Relaxed surfaces of Li3Ga2N3 (R-3m)

Miller indices refer to the conventional cell with roughly a = 3.3 Å, c = 22.7 Å. A slab's termination, or an adsorbate's site, needn't be the most stable one. Unless it was free, the lattice is the bulk crystal's, which may come from another functional.

A (0001) slab (8 Ga, 12 Li and 12 N atoms), relaxed in r2SCAN:
32
Lattice="3.2824 0 0 0 5.6853 0 0 0 30.4869" pbc="T T F"
Li 0 0.083 7.491
N 1.641 4.8 8.501
N 0 1.837 8.6
Ga 0 3.73 9.007
Ga 1.641 1 9.194
Li 1.641 4.727 10.605
Li 0 1.903 10.702
N 0 3.791 11.098
N 1.641 0.945 11.176
Li 1.641 2.858 11.618
Li 0 5.67 11.622
Ga 1.641 0.946 13.182
Ga 0 3.791 13.151
N 1.641 2.85 13.719
N 0 5.677 13.731
Li 1.641 4.717 15.226
Li 0 1.916 15.261
N 1.641 0.956 16.756
N 0 3.783 16.768
Ga 0 0.002 17.305
Ga 1.641 2.842 17.336
Li 1.641 0.963 18.865
Li 0 3.775 18.869
N 0 0.002 19.31
N 1.641 2.842 19.389
Li 1.641 4.73 19.785
Li 0 1.906 19.882
Ga 0 5.633 21.293
Ga 1.641 2.903 21.48
N 1.641 4.796 21.887
N 0 1.833 21.986
Li 1.641 0.864 22.996

A (0001) slab (4 Ga, 6 Li and 6 N atoms), relaxed in r2SCAN with the first 6 atoms held:
16
Lattice="3.2824 0 0 -1.6412 2.8427 0 0 0 28.967" pbc="T T F"
Li 0 0 11.62
Ga 1.641 0.948 13.165
N 0 0 13.723
Li 0 1.895 15.243
N 1.641 0.948 16.763
Ga 0 0 17.322
Li 0 0 7.144
N 0 1.895 8.437
Ga 1.641 0.948 9.097
Li 0 1.895 10.639
N 1.641 0.948 11.072
Li 1.641 0.948 18.9
N 0 0 19.313
Li 0 1.895 20.092
Ga 0 0 22.07
N 0 1.895 22.138
